Relaxed structures from a DFT study of an extra C atom in amorphous Ta36Si14N50

They can include metastable forms, forms that only their symmetry keeps from distorting, and reference structures, such as a clean host or a free molecule. Many lattices were held, and may come from another functional. Learned potentials proposed many of the starting structures, and made any amorphous part.

A cell of the glass with one added C atom (1 C, 56 N, 16 Si and 40 Ta atoms), relaxed in r2SCAN:
113
Lattice="11.0577 0.0484 -0.0249 0.0486 11.1863 -0.1734 -0.0242 -0.1724 11.2624" pbc="T T T"
Si 7.703 10.642 0.014
N 4.217 6.055 0.105
N 8.014 6.054 0.132
N 10.201 1.538 0.154
N 1.933 1.278 0.337
Ta 10.314 10.461 0.343
Ta 6.05 1.555 0.446
N 1.836 4.112 0.417
Ta 9.727 7.397 0.418
N 3.772 8.736 0.585
N 7.332 3.144 0.86
N 1.269 9.736 0.87
Si 2.612 2.729 1.117
N 4.356 2.673 1.145
Ta 5.364 10.096 1.132
Si 8.09 4.674 1.171
N 9.705 4.013 1.557
N 6.272 8.2 1.554
Ta 4.605 7.106 1.778
Ta 8.914 1.885 1.88
N 9.962 8.951 1.894
N 3.551 10.904 1.932
Ta 5.378 4.117 2.177
Ta 7.887 9.163 2.242
Ta 2.572 8.803 2.319
Ta 1.529 0.302 2.489
N 7.109 5.229 2.506
N 3.927 5.277 2.637
Si 6.827 0.471 2.696
N 9.789 6.445 2.696
N 2.381 2.252 2.773
N 1.223 7.414 2.777
Si 10.292 10.822 2.788
Ta 4.472 1.307 3.023
Si 10.308 4.836 3.002
N 10.686 1.583 3.076
Si 10.665 7.873 3.082
Ta 2.432 6.053 3.686
N 0.793 4.481 3.769
N 8.105 2.527 3.87
N 5.231 3.282 3.917
C 3.895 7.755 3.867
N 7.837 8.054 3.894
Ta 7.939 6.106 4.039
Ta 0.992 2.421 4.343
N 1.815 0.516 4.569
N 10.451 8.684 4.573
Ta 9.277 1.034 4.719
Si 3.3 9.353 4.72
Si 8.906 3.793 4.811
N 4.569 0.982 5.116
N 6.214 5.711 5.095
Ta 6.449 2.017 5.221
Si 4.979 4.426 5.186
Ta 0.498 10.329 5.154
N 7.328 0.071 5.341
N 3.586 5.333 5.389
Ta 8.381 9.419 5.37
N 1.334 6.496 5.508
N 10.238 2.845 5.556
Ta 4.982 7.33 5.606
Ta 5.399 10.547 5.894
N 6.391 8.667 5.979
Ta 0.517 4.535 6.056
N 9.757 10.997 6.111
N 1.797 2.753 6.249
Ta 10.903 7.734 6.304
Ta 2.697 0.927 6.423
N 5.378 3.455 6.552
Si 2.643 6.132 6.57
Ta 7.273 4.553 6.727
N 7.88 2.61 6.999
Si 9.526 5.682 7.014
N 3.565 7.453 7.095
N 9.177 8.476 7.061
N 1.296 10.919 7.051
N 4.015 10.597 7.309
Ta 7.96 0.591 7.392
Ta 2.475 9.199 7.366
N 1.806 5.131 7.635
Ta 9.758 3.109 7.889
Ta 7.357 8.825 7.914
Ta 10.458 10.185 7.944
N 0.721 8.133 8.072
N 6.536 10.66 8.066
N 3.573 1.863 8.17
Ta 1.993 3.23 8.308
Si 6.351 6.444 8.341
Ta 5.129 3.419 8.581
N 9.456 0.903 8.663
N 6.596 4.771 8.914
Ta 0.343 5.957 8.903
Ta 4.888 0.47 8.996
N 5.673 7.781 9.256
N 0.56 2.345 9.368
N 3.515 4.158 9.428
Ta 8.587 5.403 9.374
N 2.878 9.238 9.398
N 6.134 1.995 9.558
Si 9.121 8.845 9.83
N 0.538 10.587 9.84
N 8.986 3.469 9.867
Ta 0.945 8.508 10.061
N 2.023 6.583 10.152
Ta 3.896 7.591 10.163
Ta 8.379 1.656 10.299
Si 0.553 1.033 10.477
N 10.461 5.617 10.646
Si 2.793 5.07 10.714
Ta 10.903 3.754 10.83
N 4.694 -0.072 10.854
Ta 7.086 7.66 10.866
Ta 2.801 10.383 11.077

A cell of the glass after its guest was taken out (56 N, 16 Si and 40 Ta atoms), relaxed in r2SCAN:
112
Lattice="11.0577 0.0484 -0.0249 0.0486 11.1863 -0.1734 -0.0242 -0.1724 11.2624" pbc="T T T"
N 10.049 1.445 0.05
N 4.171 6.113 0.013
Si 7.618 10.735 0.075
N 7.976 6.08 0.171
Ta 10.234 10.312 0.18
N 1.833 1.3 0.326
N 1.763 4.152 0.414
N 3.773 8.756 0.433
Ta 6.013 1.667 0.539
Ta 9.738 7.299 0.515
N 1.259 9.697 0.752
Si 2.519 2.766 1.096
N 7.109 3.325 1.105
N 4.249 2.76 1.161
Ta 5.288 10.152 1.175
Si 8.004 4.783 1.282
N 9.62 4.03 1.549
N 6.268 8.279 1.54
Ta 4.615 7.126 1.617
Ta 8.826 1.984 1.715
N 9.999 8.92 1.91
N 3.478 10.917 1.919
Ta 5.417 4.091 2.219
Ta 2.547 8.809 2.209
Ta 7.899 9.241 2.335
Ta 1.491 0.317 2.409
Si 10.336 10.591 2.646
Si 6.796 0.504 2.734
N 2.27 2.272 2.742
N 7.097 5.355 2.666
N 4.036 5.524 2.734
N 9.778 6.422 2.729
N 1.247 7.36 2.714
Ta 4.431 1.398 2.97
N 10.533 1.625 2.995
Si 10.282 4.801 3.021
Si 10.708 7.818 3.091
Ta 2.4 6.061 3.735
N 0.809 4.521 3.77
N 8.068 2.492 3.857
N 7.803 8.037 3.917
N 5.195 3.366 3.989
Ta 8.027 6.092 4.165
Ta 0.854 2.396 4.288
Ta 8.994 0.72 4.382
N 1.716 0.552 4.511
N 10.472 8.62 4.569
Si 3.303 8.971 4.64
Si 8.894 3.676 4.832
N 4.483 1.002 5.115
Ta 0.548 10.278 5.074
Ta 6.41 2.023 5.197
Si 4.997 4.515 5.263
N 6.272 5.763 5.304
N 7.13 -0.003 5.377
Ta 8.38 9.352 5.381
N 3.711 5.606 5.465
N 10.256 2.856 5.598
N 1.392 6.525 5.564
Ta 5.221 10.374 5.55
N 9.79 10.944 5.9
Ta 0.53 4.546 6.075
N 1.834 2.758 6.175
N 6.488 8.782 6.213
Ta 2.742 0.948 6.347
Ta 5.307 7.242 6.268
Ta 10.907 7.729 6.323
N 5.357 3.468 6.593
Si 2.674 6.185 6.703
Ta 7.312 4.479 6.807
Si 9.489 5.688 7.022
N 1.366 10.908 7.019
N 7.833 2.566 7.058
N 9.207 8.567 7.15
Ta 8.127 0.6 7.196
Ta 2.634 9.22 7.151
N 4.281 10.494 7.267
N 1.79 5.089 7.637
N 3.632 7.305 7.6
Ta 9.821 3.11 7.847
N 0.911 8.172 7.945
Ta 10.629 10.241 7.883
Ta 7.421 9.031 8.137
N 3.598 1.811 8.154
Ta 2 3.182 8.273
N 9.681 0.885 8.495
Si 6.423 6.557 8.488
N 6.973 11.002 8.503
Ta 5.092 3.427 8.635
N 6.524 4.853 8.908
Ta 0.269 5.928 8.898
Ta 4.995 0.466 8.998
N 2.881 9.292 9.326
N 0.555 2.36 9.361
N 3.456 4.131 9.449
Ta 8.575 5.308 9.441
N 5.763 7.845 9.471
Si 9.447 8.318 9.543
N 6.085 2.112 9.703
N 0.575 10.591 9.783
Ta 8.273 1.357 9.921
N 8.901 3.297 9.869
Ta 3.796 7.573 9.873
Ta 0.944 8.48 9.988
N 1.954 6.557 10.095
Si 0.468 1.024 10.45
Si 2.735 5.08 10.715
N 10.428 5.575 10.684
N 4.652 -0.025 10.844
Ta 10.806 3.725 10.794
Ta 7.323 7.906 10.948
Ta 2.763 10.418 10.964

A cell of the glass after its guest was taken out (56 N, 16 Si and 40 Ta atoms), relaxed in r2SCAN:
112
Lattice="11.0577 0.0484 -0.0249 0.0486 11.1863 -0.1734 -0.0242 -0.1724 11.2624" pbc="T T T"
N 10.028 1.468 0.048
N 4.193 6.102 -0.034
Si 7.608 10.734 0.017
N 7.959 6.074 0.144
Ta 10.225 10.237 0.11
N 1.816 1.328 0.356
N 1.763 4.174 0.419
N 3.786 8.746 0.414
Ta 6.001 1.684 0.546
Ta 9.721 7.303 0.517
N 1.24 9.706 0.744
Si 2.514 2.796 1.13
N 7.115 3.327 1.132
Ta 5.289 10.169 1.118
N 4.25 2.77 1.214
Si 7.995 4.805 1.275
Ta 4.682 7.132 1.539
N 6.296 8.322 1.48
N 9.604 4.04 1.556
Ta 8.8 2 1.703
N 9.997 8.907 1.903
N 3.462 10.918 1.888
Ta 2.548 8.841 2.159
Ta 5.451 4.081 2.286
Ta 7.899 9.246 2.34
Ta 1.446 0.328 2.404
N 7.097 5.38 2.644
Si 10.312 10.58 2.592
Si 6.776 0.489 2.729
N 4.14 5.582 2.728
N 9.777 6.439 2.705
N 2.256 2.272 2.766
N 1.283 7.419 2.751
Ta 4.391 1.356 2.988
N 10.499 1.58 3
Si 10.248 4.817 3.033
Si 10.726 7.813 3.098
N 0.682 4.42 3.825
Ta 2.742 6.455 3.824
N 8.045 2.454 3.876
N 7.762 8.086 3.94
N 5.154 3.285 4.007
Ta 7.985 6.111 4.211
Ta 8.921 0.635 4.341
Ta 0.78 2.418 4.266
N 1.7 0.519 4.487
N 10.428 8.589 4.6
Si 3.53 8.827 4.552
Si 8.849 3.664 4.851
N 4.497 0.909 5.141
Ta 0.519 10.254 5.069
Ta 6.386 1.923 5.204
N 6.242 5.674 5.183
Si 4.97 4.431 5.284
N 7.173 11.077 5.298
N 3.659 5.445 5.531
Ta 8.383 9.285 5.475
N 10.218 2.881 5.638
N 1.374 6.525 5.582
Ta 5.284 10.199 5.67
N 9.792 10.934 5.88
Ta 5.116 7.246 6.039
Ta 0.505 4.537 6.053
Ta 2.729 1.002 6.224
N 1.794 2.75 6.155
Ta 10.989 7.735 6.329
N 6.567 8.571 6.448
N 5.348 3.412 6.621
Si 2.64 6.123 6.714
Ta 7.24 4.537 6.786
N 1.475 10.866 6.937
Si 9.453 5.741 6.952
N 7.816 2.607 7.064
Ta 8.168 0.685 7.163
Ta 2.748 9.219 7.227
N 4.448 10.393 7.399
N 3.621 7.29 7.518
N 9.206 8.832 7.543
N 1.742 5.059 7.654
Ta 9.804 3.169 7.842
N 0.939 8.281 7.94
Ta 10.742 10.326 7.876
N 3.568 1.768 8.144
Ta 2.002 3.145 8.266
Ta 7.253 9.21 8.287
Si 6.403 6.477 8.376
N 9.723 0.923 8.472
N 6.984 -0.004 8.687
Ta 5.106 3.453 8.661
Ta 0.231 5.942 8.892
Ta 4.975 0.54 9.021
N 6.534 4.819 8.978
N 5.766 7.826 9.285
Si 9.472 8.121 9.257
N 2.908 9.279 9.339
N 0.57 2.388 9.393
N 3.428 4.11 9.442
Ta 8.554 5.341 9.45
N 6.095 2.16 9.757
N 0.65 10.63 9.784
Ta 8.279 1.387 9.907
N 8.913 3.323 9.877
Ta 3.836 7.553 9.866
N 1.961 6.555 10.05
Ta 0.943 8.473 9.973
Si 0.459 1.053 10.482
Si 2.729 5.079 10.702
N 10.421 5.593 10.697
Ta 10.778 3.74 10.819
N 4.611 0.027 10.851
Ta 7.385 7.925 10.853
Ta 2.725 10.452 10.956

A cell of the glass after its guest was taken out (56 N, 16 Si and 40 Ta atoms), relaxed in r2SCAN:
112
Lattice="11.0577 0.0484 -0.0249 0.0486 11.1863 -0.1734 -0.0242 -0.1724 11.2624" pbc="T T T"
N 4.197 6.085 0.006
Si 7.689 10.649 -0.009
N 10.175 1.533 0.142
N 7.996 6.039 0.149
N 1.911 1.326 0.313
Ta 10.297 10.482 0.303
Ta 6.006 1.587 0.441
N 1.814 4.141 0.396
N 3.727 8.763 0.41
Ta 9.734 7.392 0.458
N 1.236 9.762 0.811
N 7.329 3.126 0.854
Si 2.587 2.768 1.11
Ta 5.282 10.135 1.139
N 4.345 2.77 1.172
Si 8.086 4.65 1.188
N 6.239 8.231 1.51
N 9.704 3.999 1.554
Ta 4.564 7.179 1.592
Ta 8.899 1.868 1.858
N 9.969 8.981 1.915
N 3.495 10.932 1.914
Ta 5.335 4.209 2.241
Ta 2.578 8.886 2.225
Ta 7.863 9.179 2.23
Ta 1.479 0.339 2.482
N 7.138 5.183 2.552
Si 6.789 0.485 2.672
N 9.832 6.444 2.652
N 2.35 2.281 2.76
N 4.086 5.581 2.79
N 1.282 7.477 2.805
Si 10.272 10.692 2.763
Ta 4.411 1.329 3.009
Si 10.326 4.834 2.994
N 10.639 1.601 3.098
Si 10.71 7.86 3.072
N 0.726 4.438 3.841
N 7.872 8.035 3.848
N 8.09 2.523 3.873
Ta 2.706 6.532 3.897
N 5.161 3.336 3.959
Ta 7.98 6.085 4.077
Ta 0.952 2.45 4.331
N 1.803 0.501 4.535
Ta 9.21 0.967 4.636
N 10.466 8.654 4.567
Si 3.677 8.86 4.559
Si 8.902 3.756 4.833
N 4.559 0.868 5.071
Ta 0.546 10.301 5.125
Ta 6.425 2.009 5.194
N 6.267 5.726 5.176
N 7.315 0.044 5.289
Si 4.991 4.469 5.252
Ta 8.428 9.385 5.337
N 10.218 2.81 5.591
N 3.716 5.513 5.57
N 1.403 6.539 5.619
Ta 5.452 10.486 5.883
N 6.533 8.676 5.969
Ta 0.527 4.54 6.065
Ta 5.225 7.218 6.137
N 9.784 10.985 6.066
N 1.808 2.737 6.231
Ta 10.888 7.737 6.311
Ta 2.69 0.875 6.372
N 5.366 3.415 6.566
Ta 7.284 4.502 6.761
Si 2.663 6.136 6.75
N 7.861 2.572 7.019
Si 9.501 5.675 7.003
N 9.165 8.473 7.067
N 1.286 10.944 7.07
Ta 2.52 9.133 7.186
Ta 7.985 0.584 7.334
N 4.008 10.532 7.25
N 3.563 7.341 7.577
N 1.752 5.076 7.677
Ta 9.767 3.114 7.859
Ta 10.569 10.228 7.88
N 0.742 8.205 8.048
Ta 7.344 8.787 7.96
N 6.508 10.661 7.955
N 3.564 1.809 8.165
Ta 1.978 3.178 8.289
Si 6.314 6.452 8.393
Ta 5.114 3.391 8.593
N 9.428 0.815 8.675
N 6.548 4.774 8.93
Ta 0.279 5.95 8.907
Ta 4.843 0.436 8.971
N 0.514 2.35 9.343
N 2.807 9.291 9.314
N 3.485 4.129 9.411
Ta 8.562 5.383 9.379
N 5.718 7.833 9.354
N 6.122 1.947 9.549
Si 9.176 8.771 9.797
N 0.561 10.618 9.82
N 8.963 3.446 9.856
Ta 3.78 7.6 9.894
N 1.955 6.575 10.111
Ta 0.891 8.501 10.062
Ta 8.347 1.636 10.262
Si 0.531 1.057 10.466
Si 2.763 5.081 10.68
N 10.417 5.615 10.655
N 4.643 -0.052 10.847
Ta 10.869 3.757 10.825
Ta 7.142 7.66 10.905
Ta 2.73 10.416 10.987

A cell of the glass after its guest was taken out (56 N, 16 Si and 40 Ta atoms), relaxed in r2SCAN:
112
Lattice="11.0577 0.0484 -0.0249 0.0486 11.1863 -0.1734 -0.0242 -0.1724 11.2624" pbc="T T T"
Si 7.673 10.656 -0.008
N 10.186 1.551 0.144
N 4.205 6.024 0.068
N 7.999 6.062 0.134
N 1.898 1.334 0.313
Ta 10.283 10.505 0.31
Ta 5.988 1.58 0.414
N 1.796 4.13 0.411
Ta 9.731 7.395 0.448
N 3.741 8.736 0.503
N 7.317 3.132 0.839
N 1.212 9.786 0.839
Si 2.574 2.764 1.123
N 4.325 2.737 1.154
Si 8.073 4.661 1.159
Ta 5.309 10.126 1.152
N 9.688 4.012 1.544
N 6.271 8.239 1.534
Ta 4.613 7.151 1.668
Ta 8.901 1.879 1.869
N 9.967 8.99 1.91
N 3.479 10.952 1.892
Ta 5.318 4.196 2.192
Ta 2.558 8.882 2.215
Ta 7.876 9.201 2.237
Ta 1.445 0.336 2.497
N 7.11 5.216 2.509
N 9.836 6.457 2.646
Si 6.781 0.516 2.671
N 4.013 5.481 2.75
N 2.352 2.27 2.774
N 1.284 7.487 2.828
Si 10.243 10.733 2.772
Ta 4.405 1.323 3.017
Si 10.311 4.841 2.979
N 10.65 1.595 3.089
Si 10.708 7.876 3.074
N 0.691 4.41 3.829
N 7.888 8.053 3.841
N 8.107 2.534 3.867
N 5.182 3.32 3.925
Ta 2.741 6.523 3.88
Ta 7.955 6.09 4.026
Si 4.043 8.711 4.233
Ta 0.958 2.449 4.332
N 1.801 0.457 4.562
N 10.453 8.67 4.573
Ta 9.234 1.005 4.691
Si 8.905 3.783 4.829
N 4.551 0.875 5.064
Ta 6.427 2.008 5.188
Si 4.993 4.451 5.215
N 6.286 5.692 5.157
Ta 0.434 10.358 5.151
N 7.337 0.055 5.295
Ta 8.439 9.387 5.342
N 3.717 5.494 5.53
N 10.214 2.827 5.604
N 1.387 6.519 5.564
Ta 5.505 10.497 5.865
Ta 0.538 4.532 6.049
N 6.551 8.67 5.974
Ta 5.239 7.209 6.074
N 9.739 10.999 6.133
N 1.803 2.735 6.233
Ta 10.925 7.743 6.31
Ta 2.685 0.895 6.367
N 5.363 3.417 6.546
Ta 7.282 4.505 6.747
Si 2.657 6.164 6.685
N 7.86 2.582 7.022
Si 9.527 5.672 7.007
N 1.314 10.866 7.03
N 9.165 8.447 7.055
N 3.989 10.526 7.148
Ta 7.945 0.594 7.372
N 3.548 7.431 7.4
Ta 2.545 9.193 7.523
N 1.787 5.099 7.655
Ta 9.759 3.098 7.879
Ta 10.468 10.189 7.927
Ta 7.357 8.763 7.955
N 6.474 10.622 7.959
N 3.56 1.805 8.148
N 0.665 8.168 8.102
Ta 1.978 3.196 8.292
Si 6.277 6.44 8.372
Ta 5.106 3.392 8.573
N 9.412 0.853 8.677
N 6.547 4.772 8.918
Ta 0.317 5.951 8.904
Ta 4.859 0.437 8.954
N 0.509 2.349 9.331
N 5.704 7.827 9.332
N 3.486 4.114 9.427
Ta 8.563 5.395 9.36
N 2.849 9.28 9.427
N 6.107 1.939 9.526
Si 9.126 8.832 9.843
N 0.534 10.615 9.818
N 8.948 3.47 9.862
N 1.986 6.568 10.142
Ta 3.859 7.549 10.089
Ta 0.927 8.518 10.086
Ta 8.344 1.657 10.313
Si 0.524 1.058 10.453
N 10.424 5.627 10.635
Si 2.76 5.056 10.7
N 4.657 -0.066 10.834
Ta 10.863 3.759 10.814
Ta 7.105 7.679 10.901
Ta 2.743 10.463 11.075

A cell of the glass with one added C atom (1 C, 56 N, 16 Si and 40 Ta atoms), relaxed in r2SCAN:
113
Lattice="10.7636 0.2143 0.0063 0.2083 11.085 0.1058 0.0055 0.1071 11.3319" pbc="T T T"
N 0.635 8.51 0.147
N 0.205 1.314 0.21
N 4.641 3.759 0.173
N 2.873 5.929 0.185
Ta 1.138 4.931 0.262
Si 8.265 5.675 0.252
N 5.542 1.031 0.478
Ta 2.217 1.906 0.473
Ta 4.532 7.152 0.495
N 9.238 10.375 0.839
N 2.628 10.715 0.833
Ta 9.305 8.254 0.911
Ta 0.59 10.392 0.975
Si 8.126 2.235 1.551
N 1.192 3.382 1.59
Ta 6.337 9.001 1.677
Si 4.586 4.223 1.831
N 5.297 5.801 1.929
Si 9.943 5.932 1.904
N 3.474 1.871 2.081
Ta 1.087 7.565 2.145
N 3.217 8.104 2.138
N 4.866 10.291 2.165
Ta 10.544 2.155 2.329
Si 3.178 9.858 2.329
Ta 5.544 0.986 2.526
Ta 7.23 6.394 2.503
N 8.076 8.461 2.636
Ta 8.86 10.865 2.79
N 5.487 3.181 2.924
N 3.307 4.685 2.961
Si 2.188 1.32 3.111
Si 7.176 3.627 3.079
Ta 1.172 4.659 3.271
Ta 3.931 6.664 3.314
N 10.053 3.494 3.819
C 2.651 10.745 3.821
N 5.738 7.688 3.898
Ta 9.611 7.707 3.913
Ta 0.639 10.077 3.869
N 7.111 0.402 4.043
N 10.089 0.879 3.994
Si 8.992 4.868 4.037
N 1.877 2.66 4.246
Ta 3.848 3.112 4.344
N 8.065 6.337 4.445
Ta 7.116 9.288 4.457
N 9.308 9.641 4.535
N 4.551 1.223 4.587
Ta 8.667 2.073 4.82
Ta 1.539 7.299 5.069
N 1.642 5.221 5.22
N 3.601 6.998 5.301
Si 5.052 7.879 5.563
N 1.724 9.272 5.616
N 5.303 9.646 5.639
Ta 0.318 3.712 5.705
Ta 3.435 10.83 5.793
Ta 6.123 0.532 5.853
N 4.305 4.112 5.908
N 10.404 7.52 5.909
N 7.076 2.335 6.269
Ta 8.736 6.14 6.362
N 10.017 2.22 6.477
Ta 9.356 9.448 6.53
N 1.967 0.908 6.588
N 7.114 4.958 6.709
Ta 2.843 5.399 6.83
N 8.144 10.964 7.144
Si 0.387 0.951 7.236
Ta 5.733 3.612 7.207
N 5.453 7.396 7.203
Ta 6.831 9.069 7.215
N 4.509 0.935 7.295
N 1.989 3.552 7.347
N 10.133 4.959 7.305
Si 1.585 9.369 7.341
Ta 8.507 3.442 7.485
N 3.272 9.555 7.589
N 10.905 10.596 7.608
Ta 0.391 6.628 7.837
Ta 2.96 1.905 8.237
Si 7.997 1.029 8.345
Ta 6.568 6.131 8.344
Si 8.636 7.669 8.511
N 2.956 6.509 8.611
Si 5.48 10.888 8.573
N 4.342 3.377 8.743
N 1.034 8.413 8.683
Ta 4.371 8.464 8.735
N 0.835 1.595 8.79
Ta 0.688 3.995 8.819
N 6.955 3.896 9.076
N 6.473 0.873 9.231
N 9.65 3.333 9.519
N 9.116 0.523 9.644
Ta 10.409 9.759 9.677
N 0.502 5.866 9.803
Ta 3.931 5.153 9.865
Si 10.322 1.758 9.971
N 5.451 6.573 10.065
N 8.962 8.55 10.124
N 3.52 1.349 10.176
Ta 5.49 2.577 10.328
Si 8.193 3.848 10.317
Ta 1.937 7.491 10.281
N 1.968 3.627 10.36
Ta 7.034 7.882 10.575
N 3.585 8.737 10.612
N 6.353 9.838 11.067
Ta 4.431 10.725 11.122
Ta 7.39 0.295 11.201
N 7.566 2.524 11.22

A cell of the glass after its guest was taken out (56 N, 16 Si and 40 Ta atoms), relaxed in r2SCAN:
112
Lattice="10.7636 0.2143 0.0063 0.2083 11.085 0.1058 0.0055 0.1071 11.3319" pbc="T T T"
N 2.923 5.883 0.104
N 0.601 8.482 0.132
N 0.228 1.317 0.222
N 4.608 3.72 0.186
Ta 1.207 4.878 0.244
Si 8.266 5.684 0.237
N 5.492 1.002 0.53
Ta 2.23 1.844 0.506
Ta 4.547 7.12 0.486
N 2.599 10.686 0.715
Ta 9.278 8.264 0.915
N 9.229 10.386 0.865
Ta 0.569 10.379 0.952
Si 8.167 2.266 1.567
N 1.266 3.341 1.615
Si 4.623 4.231 1.826
Ta 6.244 8.999 1.765
N 5.325 5.795 1.907
Si 9.955 5.939 1.877
N 3.188 7.995 1.96
Ta 1.076 7.587 2.136
N 3.365 1.665 2.242
Si 2.977 9.762 2.253
N 4.708 10.215 2.26
Ta 10.568 2.152 2.357
Ta 7.262 6.399 2.492
Ta 5.433 0.881 2.554
N 8.058 8.528 2.645
Ta 8.885 10.892 2.822
N 5.467 3.129 2.904
N 3.332 4.687 2.956
Si 7.152 3.621 3.087
Ta 1.176 4.654 3.255
Ta 3.933 6.676 3.282
Si 2.171 1.161 3.412
N 10.06 3.528 3.824
Ta 0.887 10.222 3.832
N 5.728 7.71 3.868
Ta 9.628 7.806 3.908
N 10.095 0.907 3.995
Si 8.97 4.878 4.016
N 7.091 0.433 4.062
N 1.852 2.711 4.305
Ta 3.82 3.121 4.319
N 8.124 6.402 4.42
Ta 7.128 9.321 4.46
N 9.357 9.707 4.548
N 4.444 1.157 4.588
Ta 8.664 2.074 4.814
Ta 1.561 7.367 5.034
N 1.61 5.285 5.204
N 3.606 7.008 5.281
Si 5.056 7.897 5.538
N 1.857 9.423 5.516
N 5.298 9.661 5.632
Ta 0.333 3.731 5.707
Ta 3.438 10.901 5.836
Ta 6.133 0.518 5.892
N 4.309 4.115 5.883
N 10.442 7.566 5.886
N 7.084 2.341 6.292
Ta 8.765 6.174 6.347
N 10.02 2.234 6.484
Ta 9.349 9.462 6.531
N 1.98 0.969 6.645
N 7.149 4.966 6.693
Ta 2.853 5.437 6.795
Si 0.379 0.947 7.239
Ta 5.732 3.635 7.185
N 5.46 7.387 7.172
Ta 6.821 9.073 7.213
N 8.133 10.97 7.174
N 4.486 0.906 7.3
N 10.135 4.982 7.307
Si 1.61 9.325 7.287
N 1.989 3.596 7.354
Ta 8.516 3.45 7.503
N 10.926 10.572 7.543
N 3.281 9.554 7.574
Ta 0.425 6.667 7.826
Ta 2.925 1.934 8.266
Ta 6.583 6.14 8.312
Si 7.993 1.034 8.377
Si 8.635 7.683 8.509
N 2.968 6.5 8.587
Si 5.47 10.875 8.582
N 4.375 3.356 8.737
N 1.063 8.436 8.7
Ta 4.375 8.447 8.71
N 0.821 1.581 8.798
Ta 0.671 4.017 8.82
N 6.97 3.895 9.065
N 6.464 0.852 9.257
N 9.646 3.337 9.537
N 9.122 0.527 9.66
Ta 10.417 9.755 9.67
Ta 3.976 5.146 9.807
N 0.529 5.856 9.798
Si 10.324 1.761 9.988
N 5.471 6.554 10.037
N 8.932 8.593 10.115
N 3.551 1.337 10.175
N 1.966 3.561 10.344
Si 8.177 3.838 10.331
Ta 1.927 7.481 10.298
Ta 5.467 2.534 10.352
Ta 7.023 7.886 10.575
N 3.586 8.712 10.571
N 6.347 9.825 11.138
Ta 4.409 10.675 11.087
N 7.546 2.516 11.242
Ta 7.373 0.292 11.253

A cell of the glass after its guest was taken out (56 N, 16 Si and 40 Ta atoms), relaxed in r2SCAN:
112
Lattice="10.7636 0.2143 0.0063 0.2083 11.085 0.1058 0.0055 0.1071 11.3319" pbc="T T T"
N 2.905 5.883 0.111
N 0.6 8.495 0.142
N 0.208 1.344 0.224
N 4.587 3.705 0.187
Ta 1.19 4.886 0.245
Si 8.264 5.687 0.247
N 5.497 1.006 0.512
Ta 2.228 1.852 0.497
Ta 4.547 7.109 0.497
N 2.585 10.697 0.704
N 9.234 10.396 0.849
Ta 9.266 8.268 0.924
Ta 0.567 10.394 0.959
Si 8.159 2.254 1.607
N 1.289 3.35 1.616
Ta 6.258 8.982 1.702
Si 4.602 4.214 1.828
N 5.295 5.781 1.902
Si 9.957 5.952 1.884
N 3.172 7.989 1.958
N 3.353 1.653 2.236
Ta 1.07 7.615 2.15
Si 2.969 9.769 2.248
N 4.706 10.204 2.189
Ta 10.607 2.165 2.325
Ta 5.389 0.89 2.536
Ta 7.223 6.382 2.522
N 8.06 8.613 2.642
Ta 8.838 10.847 2.813
N 5.474 3.115 2.892
Si 7.137 3.747 3.033
N 3.326 4.677 2.969
Ta 1.179 4.654 3.269
Ta 3.91 6.665 3.282
Si 2.18 1.171 3.439
N 10.178 3.591 3.801
Ta 0.872 10.255 3.832
N 5.71 7.669 3.872
Ta 9.639 7.826 3.906
N 6.875 0.183 3.958
N 9.981 0.936 3.95
Si 9.033 4.938 3.996
N 1.886 2.719 4.335
Ta 3.85 3.117 4.339
N 8.126 6.44 4.428
Ta 7.098 9.192 4.479
N 4.41 1.138 4.577
N 9.354 9.718 4.565
Ta 8.836 2.311 4.832
Ta 1.555 7.392 5.041
N 1.63 5.301 5.206
N 3.599 6.991 5.289
N 1.864 9.436 5.507
Si 5.044 7.863 5.573
N 5.279 9.623 5.648
Ta 0.359 3.75 5.754
Ta 3.448 10.88 5.835
Ta 6.17 0.475 5.861
N 4.328 4.108 5.899
N 10.437 7.566 5.882
N 7.126 2.351 6.139
Ta 8.741 6.192 6.373
N 10.078 2.236 6.525
Ta 9.342 9.458 6.537
N 2.006 0.954 6.662
N 7.144 4.96 6.687
Ta 2.873 5.438 6.793
Ta 5.783 3.588 7.181
N 5.438 7.355 7.207
Ta 6.817 9.04 7.217
N 8.11 10.963 7.167
Si 0.413 0.928 7.266
N 4.525 0.908 7.282
N 10.134 5.008 7.315
Si 1.609 9.298 7.289
N 1.986 3.598 7.359
Ta 8.534 3.46 7.504
N 10.933 10.561 7.548
N 3.275 9.539 7.585
Ta 0.432 6.669 7.821
Ta 2.946 1.935 8.263
Ta 6.59 6.115 8.337
Si 7.995 1.038 8.359
Si 8.634 7.674 8.534
N 2.958 6.499 8.593
Si 5.475 10.872 8.577
N 4.381 3.356 8.733
N 1.052 8.432 8.722
Ta 4.38 8.447 8.725
N 0.843 1.571 8.82
Ta 0.668 4.015 8.827
N 6.969 3.897 9.082
N 6.467 0.861 9.245
N 9.647 3.336 9.541
N 9.119 0.532 9.645
Ta 10.417 9.763 9.683
Ta 3.959 5.143 9.813
N 0.519 5.855 9.799
Si 10.325 1.761 9.985
N 5.463 6.532 10.054
N 8.929 8.598 10.12
N 3.552 1.338 10.165
Ta 5.464 2.536 10.345
N 1.961 3.575 10.345
Si 8.181 3.835 10.344
Ta 1.93 7.491 10.312
Ta 7.011 7.875 10.587
N 3.583 8.715 10.585
N 6.346 9.84 11.1
Ta 4.4 10.684 11.09
Ta 7.376 0.293 11.23
N 7.56 2.513 11.27
